Relaxed structures from a DFT study of gaseous ZrF4(C2H4); name: (ethylene)tetrafluorozirconium

They can include metastable forms and fragments. An ion may have rearranged or come apart. Learned potentials proposed many of the starting structures.

The neutral form of ZrF4(C2H4) (2 C, 4 F, 4 H and 1 Zr atoms, singlet), relaxed in ωB97X-D3(BJ):
11
pbc="F F F"
Zr 1.26 0.106 -0.848
F 2.895 0.254 -1.802
F 0.649 -1.625 -1.383
F 0.258 1.58 -1.544
F 1.861 0.269 0.963
C -1.222 0.565 0.74
C -1.078 -0.758 0.787
H -1.908 1.039 0.047
H -0.669 1.216 1.41
H -1.641 -1.417 0.134
H -0.404 -1.228 1.497

The cation of ZrF4(C2H4) (2 C, 4 F, 4 H and 1 Zr atoms, charge +1, doublet), relaxed in ωB97X-D3(BJ):
11
pbc="F F F"
Zr 2.212 -0.337 -0.808
F 2.441 0.723 -2.339
F 2.185 -2.168 -1.219
F 0.406 0.099 -0.08
F 3.475 0.066 0.518
C -1.43 0.869 0.549
C -2.095 -0.356 0.744
H -1.541 1.412 -0.383
H -0.951 1.373 1.379
H -2.64 -0.826 -0.068
H -2.062 -0.855 1.707

The anion of ZrF4(C2H4) (2 C, 4 F, 4 H and 1 Zr atoms, charge -1, doublet), relaxed in ωB97X-D3(BJ):
11
pbc="F F F"
Zr 0.961 -0.131 -0.662
F 1.994 1.406 -1.339
F 1.681 -1.893 -1.179
F -0.316 -0.085 -2.188
F 1.917 -0.136 1.083
C -0.882 0.834 0.613
C -1.015 -0.579 0.689
H -1.49 1.4 -0.086
H -0.443 1.383 1.441
H -1.728 -1.091 0.05
H -0.68 -1.108 1.576

The neutral form of ZrF3(C2H4) (2 C, 3 F, 4 H and 1 Zr atoms, doublet), relaxed in ωB97X-D3(BJ):
10
pbc="F F F"
Zr -0.697 -0.947 0.403
F -2.529 -0.429 0.216
F -0.07 -1.434 2.143
F -0.44 -2.478 -0.737
C 0.812 0.386 -0.813
C 0.31 1.213 0.211
H 0.422 0.46 -1.825
H 1.792 -0.076 -0.721
H 0.887 1.383 1.116
H -0.488 1.921 0.008

The cation of ZrF3(C2H4) (2 C, 3 F, 4 H and 1 Zr atoms, charge +1, singlet), relaxed in ωB97X-D3(BJ):
10
pbc="F F F"
Zr 1.416 -0.127 0.054
F 2.162 1.131 1.203
F 1.611 -1.884 0.633
F 1.845 0.118 -1.74
C -1.265 -0.24 -0.581
C -1.025 0.489 0.524
H -1.437 -1.314 -0.525
H -1.324 0.221 -1.565
H -1.051 0.033 1.516
H -0.932 1.575 0.48

The anion of ZrF3(C2H4) (2 C, 3 F, 4 H and 1 Zr atoms, charge -1, singlet), relaxed in ωB97X-D3(BJ):
10
pbc="F F F"
Zr -0.685 -0.883 0.4
F -2.59 -0.522 0.062
F -0.086 -1.482 2.183
F -0.424 -2.628 -0.582
C 0.72 0.285 -0.826
C 0.235 1.156 0.323
H 0.41 0.593 -1.829
H 1.779 0.017 -0.824
H 0.997 1.436 1.054
H -0.358 2.028 0.038
